Relaxed structures: amorphous Sb40As26Se34

A learned potential made each cell by melting and quenching, and DFT then relaxed it at 0 K.

A cell of the glass, with its volume free (26 As, 40 Sb and 34 Se atoms), relaxed in r2SCAN+rVV10:
100
Lattice="14.3362 0 0 0 14.3362 0 0 0 14.3362" pbc="T T T"
Sb 11.71 12.569 0.12
As 9.139 0.754 0.164
Se 2.471 7.399 0.349
Sb 7.092 2.537 0.538
Sb 5.538 13.349 1.116
As 14.243 1.863 1.197
As 0.45 4.259 1.462
As 8.86 11.595 1.47
Sb 5.166 9.571 1.85
Sb 11.703 1.62 1.85
Se 1.155 12.489 1.903
Sb 14.286 8.06 2.041
Se 10.311 8.914 2.158
As 3.345 1.297 2.332
Se 8.032 4.537 2.267
As 11.54 5.112 2.356
Se 6.767 1.108 2.642
As 12.227 13.476 2.62
Sb 2.77 3.861 2.779
Se 6.888 11.305 2.915
Sb 5.146 6.084 3.119
Sb 0.982 0.457 3.182
As 13.75 5.731 3.218
Sb 9.657 13.293 3.466
Sb 10.063 6.842 3.763
Sb 12.147 9.925 3.751
Sb 3.31 10.597 3.87
Se 6.86 7.854 4.058
As 1.491 8.638 4.143
Sb 11.093 3.188 4.177
Sb 7.691 3.191 4.468
As 3.089 6.879 4.825
Se 5.366 4.338 5.08
Se 1.686 3.027 5.157
As 12.188 7.645 5.188
As 10.065 11.291 5.18
Se 5.218 13.586 5.183
Se 12.578 14.255 5.705
Sb 0.7 5.287 5.927
Sb 4.394 8.876 6.093
Se 12.497 4.06 6.224
Se 8.894 5.018 6.207
Sb 6.835 6.657 6.466
Sb 7.035 12.302 6.53
Se 1.999 12.441 6.562
Sb 13.147 10.653 6.899
As 11.241 12.599 6.951
As 8.599 0.089 7.179
Sb 13.432 1.726 7.45
Sb 3.779 14.227 7.408
Sb 10.897 7.297 7.504
Se 8.517 8.49 7.535
As 6.754 1.665 7.804
Se 2.376 8.642 7.772
As 0.715 11.724 8.467
Se 1.007 5.133 8.606
Se 5.418 12.61 8.688
Se 12.298 9.102 8.778
Sb 8.459 3.579 8.934
As 6.373 5.296 9.14
Se 11.586 1.905 9.189
Sb 1.903 2.73 9.164
As 0.176 13.915 9.401
Sb 3.038 10.419 9.538
As 9.066 13.874 9.558
Sb 9.122 11.2 9.697
Sb 6.57 0.393 10.142
Se 5.622 9.142 10.056
Se 2.397 13.998 10.231
Sb 7.771 7.331 10.267
Sb 12.806 4.211 10.492
Se 10.095 5.698 10.546
Se 4.14 2.562 10.59
As 12.703 13.287 10.966
Se 3.328 6.255 11.103
Se 0.469 2.652 11.334
As 13.055 10.861 11.384
Se 8.016 2.642 11.473
Sb 6.844 11.017 11.531
Sb 5.329 4.643 11.552
Se 1.847 9.461 11.617
As 10.656 11.099 11.923
Sb 10.185 1.26 12.02
Se 13.596 6.603 12.011
As 10.167 8.707 12.096
Sb 4.022 8.354 12.623
Se 11.717 3.359 12.885
Se 7.023 6.892 12.972
As 13.267 0.018 13.141
Sb 9.794 5.243 13.087
Se 5.23 0.611 13.338
Sb 1.574 5.358 13.281
Sb 8.031 9.238 13.602
Sb 1.078 12.695 13.617
Sb 11.832 7.342 13.788
As 13.611 10.711 13.815
Sb 2.939 1.645 14.012
As 7.833 13.037 14.05
Se 4.407 11.063 14.191
Se 3.88 4.06 14.301

A cell of the glass, with its volume free (26 As, 40 Sb and 34 Se atoms), relaxed in r2SCAN+rVV10:
100
Lattice="14.2647 0 0 0 14.2647 0 0 0 14.2647" pbc="T T T"
Sb 1.552 0.337 0.035
Se 3.123 2.565 0.136
Sb 8.049 4.522 0.175
Se 13.19 12.985 0.3
Sb 4.178 9.885 0.649
Sb 11.927 2.667 0.77
Se 9.96 10.978 0.922
Sb 3.501 12.658 1.294
Se 8.667 1.612 1.542
Se 0.859 9.586 1.562
As 10.2 5.721 2.005
As 13.947 4.086 2.064
Se 6.383 10.076 2.069
Se 5.864 4.248 2.164
Se 2.791 6.108 2.251
Sb 12.756 6.511 2.301
Sb 6.215 12.693 2.472
Sb 12.286 0.342 2.584
As 8.924 7.776 2.597
As 1.061 0.776 2.679
Sb 13.766 11.48 2.784
Sb 5.244 6.719 2.852
Sb 10.924 9.587 2.905
Sb 3.123 2.633 3.009
Sb 9.444 13.403 3.049
Se 5.034 0.96 3.4
As 1.79 12.788 3.405
Se 3.338 9.229 3.936
Sb 7.095 2.526 3.982
Sb 1.423 7.491 4.08
Se 11.9 2.395 4.351
Sb 9.629 4.62 4.386
Se 9.895 11.196 4.691
As 8.294 6.962 4.865
Se 5.812 12.629 5.084
Se 8.649 0.294 5.333
Sb 0.315 2.907 5.305
Se 14.261 10.094 5.294
As 4.877 5.762 5.432
As 11.692 5.879 5.594
Sb 6.308 10.104 5.604
Se 2.997 2.517 5.854
As 2.591 6.189 6.295
Sb 3.53 10.205 6.32
As 12.392 13.623 6.266
As 10.105 7.566 6.433
Sb 5.839 3.467 6.578
As 1.699 13.084 6.62
Sb 10.654 1.434 6.697
Sb 12.118 10.03 6.748
As 0.093 0.669 6.835
Se 5.915 7.295 6.927
Se 8.394 3.992 7.234
Sb 3.792 0.318 7.293
As 11.896 4.272 7.489
As 0.08 4.252 7.698
As 3.634 7.902 7.746
Se 13.41 8.067 8.057
Se 6.599 10.26 8.194
Sb 8.34 12.26 8.242
As 12.517 12.281 8.344
Sb 8.792 6.321 8.473
Sb 0.856 11.702 8.782
Se 9.768 0.539 9.21
Se 6.254 1.525 9.243
Sb 0.181 1.975 9.191
As 2.863 1.811 9.345
As 10.996 5.201 9.539
Se 2.602 4.903 9.66
As 4.424 12.791 9.698
Sb 10.054 10.553 9.905
Se 6.268 5.273 10.088
Sb 1.752 7.53 10.119
Sb 12.081 7.565 10.239
Sb 6.937 13.565 10.418
Sb 7.841 3.257 10.514
Se 8.281 8.697 10.631
As 3.973 10.628 10.8
Sb 11.591 14.103 10.901
As 3.143 0.073 11.131
As 1.015 13.121 11.066
Se 14.015 6.171 11.335
Sb 4.184 4.993 11.649
As 0.367 9.663 11.594
Se 3.582 7.53 11.999
As 10.087 12.173 12.013
As 2.07 11.26 12.314
Se 9.625 5.393 12.374
Se 10.577 1.719 12.541
Sb 5.88 10.815 12.73
Se 6.685 2.602 12.836
Sb 8.879 7.767 13.043
Se 13.797 2.236 13.191
Sb 8.334 0.548 13.452
Sb 11.972 10.908 13.473
Se 5.527 13.258 13.479
Sb 0.455 7.971 13.646
Se 6.61 6.71 13.912
Sb 1.05 4.22 14.038
Se 12.196 7.642 14.241

A cell of the glass, with its volume free (26 As, 40 Sb and 34 Se atoms), relaxed in r2SCAN+rVV10:
100
Lattice="14.2911 0 0 0 14.2911 0 0 0 14.2911" pbc="T T T"
As 0.397 3.453 0.095
Se 2.265 13.759 0.372
As 0.063 7.12 0.486
Sb 5.824 5.32 0.595
Se 8.496 11.379 0.725
As 12.492 5.526 1.14
Sb 5.992 12.046 1.058
Se 13.909 10.664 1.159
As 10.508 7.029 1.44
Se 8.366 0.135 1.671
Se 6.635 7.579 1.658
Sb 4.185 8.417 2.164
Sb 10.996 2.87 2.253
Se 3.665 1.986 2.379
Sb 1.174 2.84 2.606
Sb 12.502 13.295 2.609
Sb 2.807 5.271 2.823
As 1.421 10.62 2.755
As 0.805 7.146 2.88
Se 6.766 3.329 3.102
Se 5.208 10.578 3.072
As 11.307 8.531 3.198
As 8.709 1.803 3.326
As 13.486 5.36 3.437
Sb 1.061 13.264 3.493
Sb 8.759 9.387 3.615
Se 12.217 1.312 3.965
As 10.105 4.699 4.026
Se 4.08 13.402 4.321
As 7.376 5.312 4.518
As 9.282 11.9 4.534
As 11.74 11.594 4.552
Sb 0.127 9.636 4.903
Sb 3.991 1.744 4.989
Sb 11.746 6.603 5.001
Se 3.121 4.878 5.418
Sb 5.106 6.601 5.516
Se 2.548 8.799 5.504
Se 1.485 1.754 5.692
As 0.748 12.095 5.911
Se 6.982 0.284 5.979
As 8.305 8.133 5.95
As 9.995 3.495 6.196
Sb 3.663 11.759 6.248
Sb 9.536 0.827 6.356
Sb 12.669 13.276 6.412
As 7.598 3.974 6.579
Sb 6.514 9.999 6.704
Sb 13.346 3.832 7.174
Sb 8.815 11.679 7.188
Sb 10.422 9.281 7.296
Sb 2.272 7.646 7.868
Se 4.71 2.859 8.019
Sb 1.321 0.403 8.113
Se 5.437 6.421 8.141
Sb 8.083 6.027 8.224
Se 14.111 8.196 8.153
As 3.734 13.501 8.248
Sb 6.085 0.668 8.481
As 11.355 5.123 8.503
As 1.168 4.684 8.628
Se 12.119 11.8 8.552
Se 12.844 1.776 8.685
Se 9.008 1.399 8.852
Sb 0.208 10.959 9.257
Sb 6.044 9.158 9.433
Sb 2.587 2.594 9.532
Se 3.423 9.5 9.541
Se 9.863 8.62 9.782
Sb 10.831 2.954 10.04
Se 6.438 11.786 10.002
Se 8.03 4.415 10.325
Sb 12.605 6.39 10.558
Sb 3.984 12.28 10.664
Se 0.7 13.345 10.655
As 0.184 4.45 10.856
Sb 9.529 10.914 11.113
Sb 12.305 13.915 11.179
Se 4.635 0.537 11.267
Sb 4.259 4.728 11.349
Se 13.619 9.73 11.346
As 1.886 6.029 11.722
Sb 8.873 6.061 12.198
Se 9.528 13.757 12.303
Se 11.26 5.02 12.453
Sb 11.998 11.416 12.566
Se 5.361 6.718 12.673
As 7.881 2.475 12.783
Sb 1.21 1.27 12.947
Se 5.269 10.603 13.28
Se 12.991 0.78 13.435
Sb 8.409 9.353 13.36
Se 3.995 3.211 13.495
Sb 5.647 1.182 13.573
Sb 1.18 11.615 13.559
Sb 3.121 9.293 13.842
As 9.54 1.124 14.008
Se 10.881 8.661 13.972
As 1.806 5.472 14.116
As 8.289 4.425 14.26

A cell of the glass, with its volume free (26 As, 40 Sb and 34 Se atoms), relaxed in r2SCAN+rVV10:
100
Lattice="14.1887 0 0 0 14.1887 0 0 0 14.1887" pbc="T T T"
Se 5.58 6.852 0.036
Sb 10.849 2.498 0.117
Se 0.379 9.657 0.114
Sb 13.354 12.001 0.266
Se 9.034 6.341 0.434
Se 10.978 10.852 0.436
Se 7.643 2.646 0.451
As 4.678 3.372 0.481
As 5.63 11.937 0.836
Se 11.853 14.168 1.641
Sb 13.638 7.788 1.709
Sb 1.804 0.915 1.989
As 5.256 9.704 2.004
Se 7.607 9.268 2.227
Sb 9.556 4.458 2.33
Se 1.293 12.46 2.292
As 4.666 13.34 2.669
As 4.426 3.178 2.897
Sb 13.966 2.582 3.132
Sb 1.983 4.422 3.137
Se 8.403 12.733 3.05
As 6.706 4.804 3.181
Sb 6.848 0.668 3.426
Se 11.69 5.634 3.447
Sb 11.329 8.375 3.382
Se 3.807 7.235 3.492
Sb 1.791 8.84 3.696
Se 9.593 2.108 3.892
Sb 7.771 7.255 3.92
Sb 10.742 13.825 3.934
Se 12.006 11.143 4.09
Sb 5.009 11.234 4.226
Sb 0.824 12.564 4.896
As 0.711 6.85 5.184
Se 2.499 0.29 5.302
Se 6.928 4.426 5.543
As 12.814 8.01 5.637
Se 6.157 8.453 5.595
Sb 7.497 11.838 5.625
Se 2.965 3.91 5.654
Sb 2.734 10.554 5.881
Sb 4.207 6.352 6.02
As 6.423 0.099 6.069
Sb 0.68 2.063 6.12
Sb 9.31 3.475 6.305
Se 12.621 0.625 6.444
As 11.304 11.098 6.395
Se 9.888 9.143 6.458
As 13.455 9.951 7.018
Sb 8.861 0.677 7.054
As 2.021 7.577 7.113
Se 13.3 4.726 7.348
Sb 11.452 6.823 7.601
Sb 7.509 8.276 7.965
Se 6.944 10.866 8.323
Sb 3.044 3.997 8.42
Se 0.646 12.733 8.441
Se 2.026 1.734 8.545
Se 8.29 4.592 8.712
Se 5.112 7.503 8.776
Sb 6.339 2.9 8.914
Sb 0.886 5.795 8.891
Sb 12.448 13.701 8.853
As 13.051 8.497 9.032
Sb 4.371 10.321 9.068
Sb 11.096 2.975 9.259
As 7.739 0.668 9.545
Se 4.084 13.003 9.726
Se 13.124 1.618 10.235
Sb 11.188 10.047 10.341
Se 8.986 8.066 10.574
Se 11.487 5.079 10.773
Se 1.855 9.967 10.887
Sb 1.222 12.494 10.949
As 9.274 1.957 10.992
Se 3.175 7.003 11.41
As 13.776 4.584 11.469
Sb 5.778 6.794 11.47
As 5.536 10.051 11.496
Se 12.818 12.01 11.492
As 2.982 3.61 11.571
Sb 5.724 3.795 11.611
Se 8.695 11.791 11.619
As 5.242 12.581 11.777
As 2.852 1.236 12.083
Se 14.124 6.834 12.242
As 10.665 0.541 12.439
Sb 6.605 0.928 12.652
Sb 8.323 9.395 12.714
As 3.42 9.814 12.764
Sb 8.843 4.281 12.89
As 11.006 9.12 12.977
Sb 0.536 0.937 13.494
As 3.557 12.164 13.598
Sb 8.767 13.34 13.718
As 2.471 4.249 13.876
Sb 12.021 6.592 13.874
Sb 3.003 6.852 14.029
As 4.323 1.03 14.085
Sb 13.539 3.533 14.121

A cell of the glass, with its volume free (26 As, 40 Sb and 34 Se atoms), relaxed in r2SCAN+rVV10:
100
Lattice="14.1487 0 0 0 14.1487 0 0 0 14.1487" pbc="T T T"
Sb 6.239 7.134 0.084
As 2.403 2.121 0.165
Sb 13.091 8.392 0.217
Se 5.14 9.655 0.677
As 11.728 4.369 0.755
As 4 5.697 0.794
Se 4.267 13.021 0.951
As 10.876 13.575 1.079
Sb 1.972 11.766 1.345
Sb 9.287 3.46 1.516
Sb 1.371 4.25 1.512
Se 5.682 2.109 1.686
Se 10.666 7.955 1.744
Se 8.505 10.937 1.67
Sb 2.912 7.922 2.029
As 3.537 0.923 2.063
As 13.215 2.858 2.08
Se 7.254 7.272 2.484
Se 0.814 13.759 2.457
Sb 12.347 11.884 2.607
Sb 6.484 9.767 2.847
As 10.455 1.008 3.022
Sb 4.996 4.642 3.127
As 0.565 7.018 3.19
Sb 7.936 14.111 3.244
As 11.294 6.159 3.273
Sb 10.134 10.054 3.447
Se 2.768 10.621 3.643
As 9.11 5.014 3.728
Se 2.69 3.619 3.882
Se 4.23 7.128 4.238
Sb 0.408 9.552 4.357
Sb 13.057 3.336 4.717
Se 6.917 1.659 4.935
Sb 11.587 13.559 4.899
Sb 10.2 3.027 5.14
Se 9.129 12.508 5.08
Sb 3.491 0.767 5.253
Sb 1.978 6.194 5.318
As 11.634 7.503 5.316
As 0.81 0.359 5.385
Sb 4.629 12.29 5.68
As 13.017 5.644 6.247
As 0.634 12.198 6.233
Se 1.56 8.67 6.497
Se 5.87 9.015 6.545
Se 5.013 4.505 6.64
As 9.499 7.405 6.823
Se 11.508 10.547 6.797
Sb 8.241 0.592 7.049
Sb 8.3 9.895 7.101
Sb 7.52 4.469 7.237
As 11.194 4.446 7.464
As 0.31 1.602 7.627
Se 6.082 13.343 7.664
Sb 4.151 2.049 7.796
Se 1.843 3.379 7.799
Sb 2.737 11.554 7.787
Sb 12.802 12.554 8.05
Sb 12.859 8.75 8.158
Sb 12.036 2.216 8.739
Sb 3.966 7.142 8.685
Se 7.547 2.43 8.845
As 5.105 9.688 8.763
As 10.452 7.932 9.042
As 3.06 13.848 9.171
Se 9.413 13.079 9.346
Sb 7.553 6.417 9.442
As 0.685 0.098 9.514
As 11.339 5.682 9.612
As 7.429 9.652 9.702
Se 1.568 7.109 9.792
Se 13.332 10.678 9.883
Sb 7.062 12.264 10.353
Se 5.297 6.011 10.673
Sb 9.882 0.95 10.997
Se 3.062 3.546 11.083
Sb 13.193 3.694 11.129
Sb 9.265 4.754 11.09
Sb 2.043 10.271 11.135
Sb 1.212 1.803 11.671
Sb 10.682 9.949 11.694
Se 4.512 11.136 11.729
Se 11.925 13.645 11.673
Se 5.989 1.106 11.88
As 12.175 7.677 11.947
Sb 3.445 13.545 11.963
Sb 2.367 6.31 12.221
Se 1.085 12.351 12.394
Se 8.71 8.441 12.742
Se 8.028 11.939 12.784
As 11.46 2.754 13.008
As 10.151 6.527 12.953
Sb 8.052 0.315 13.29
Se 0.2 5.392 13.285
Se 1.718 8.757 13.306
Sb 4.725 3.161 13.351
Se 12.099 10.757 13.787
Sb 12.888 0.617 13.878
Se 7.733 4.696 13.973

A cell of the glass, with its volume free (26 As, 40 Sb and 34 Se atoms), relaxed in r2SCAN+rVV10:
100
Lattice="14.3151 0 0 0 14.3151 0 0 0 14.3151" pbc="T T T"
Sb 6.826 9.723 0.112
As 9.797 6.32 0.346
As 8.217 4.355 0.388
As 11.459 2.478 0.623
As 12.528 10.282 0.641
Sb 7.838 0.813 0.693
Sb 3.681 7.135 0.683
Se 0.256 0.913 1.184
Se 6.163 12.408 1.244
As 10.47 13.286 1.191
Sb 13.663 7.936 1.258
Se 1.026 4.773 1.409
Se 8.913 9.531 1.699
Se 2.963 11.38 1.865
Se 6.532 6.625 1.971
As 5.255 8.728 2.125
Sb 12.785 12.407 2.288
Sb 3.97 4.049 2.729
Se 1.487 8.159 2.708
Sb 2.704 0.218 2.866
Sb 10.057 2.301 2.922
Sb 0.016 2.864 2.913
Sb 8.817 11.873 2.921
As 4.935 11.654 3.204
Se 12.099 8.011 3.31
Se 9.975 4.872 3.631
Sb 1.057 10.671 3.744
Se 6.195 3.262 3.939
Sb 12.514 5.605 4.205
As 2.368 2.475 4.252
Se 4.792 13.833 4.346
Se 3.865 6.14 4.362
Sb 11.155 11.379 4.55
Se 11.824 1.431 4.634
Se 1.034 13.442 4.683
Sb 8.762 7.762 4.778
Se 8.138 0.153 4.906
Se 7.262 9.898 5.189
Sb 1.407 6.305 5.271
Se 3.13 10.178 5.296
As 4.947 2.269 5.762
Sb 10.454 13.886 5.995
Sb 8.889 4.091 6.109
Se 13.794 10.128 6.189
As 12.199 6.619 6.593
As 7.505 6.3 6.714
As 10.434 8.662 6.714
Sb 2.75 12.842 6.673
Sb 0.204 1.557 6.968
Sb 4.6 4.707 7.013
Sb 1.865 8.631 7.046
Sb 6.715 0.7 7.056
As 8.484 10.586 7.132
Se 1.973 4.54 7.177
Se 4.403 7.862 7.73
As 10.772 5.096 7.83
Se 13.11 13.783 7.899
Se 2.465 0.913 8.046
Sb 0.355 11.694 8.094
Se 8.285 2.353 8.34
As 9.252 7.066 8.327
Sb 5.128 11.167 8.574
Se 13.572 3.23 8.732
As 7.251 9.527 8.988
As 8.261 13.081 9.374
Se 4.878 4.114 9.603
Sb 11.104 10.47 9.843
Se 1.316 7.112 9.923
Sb 11.643 1.915 9.974
As 5.87 13.367 10.003
Sb 2.469 3.391 10.29
Sb 3.835 7.834 10.262
Se 3.502 10.439 10.49
As 8.547 10.905 10.582
Sb 7.047 2.127 10.745
Sb 8.366 5.294 10.83
Sb 1 13.823 10.974
As 9.078 0.345 11.113
Se 11.417 8.187 11.148
Sb 11.156 4.57 11.157
Se 3.001 1.073 11.68
As 11.827 12.308 11.7
As 6.098 12.192 12.164
Sb 13.043 0.837 12.269
Se 0.01 3.157 12.394
Sb 0.951 6.524 12.415
Sb 9.124 7.689 12.414
Se 3.044 4.89 12.534
Sb 13.79 10.682 12.614
As 6.7 4.632 12.817
As 8.172 13.368 12.971
Se 2.338 8.582 13.255
Se 1.192 12.526 13.27
As 9.408 2.526 13.575
Sb 10.07 11.45 13.593
Se 5.642 1.582 13.783
Sb 4.419 13.567 13.808
Sb 11.96 4.95 13.945
As 6.187 6.921 13.886
Sb 1.886 2.754 14.138
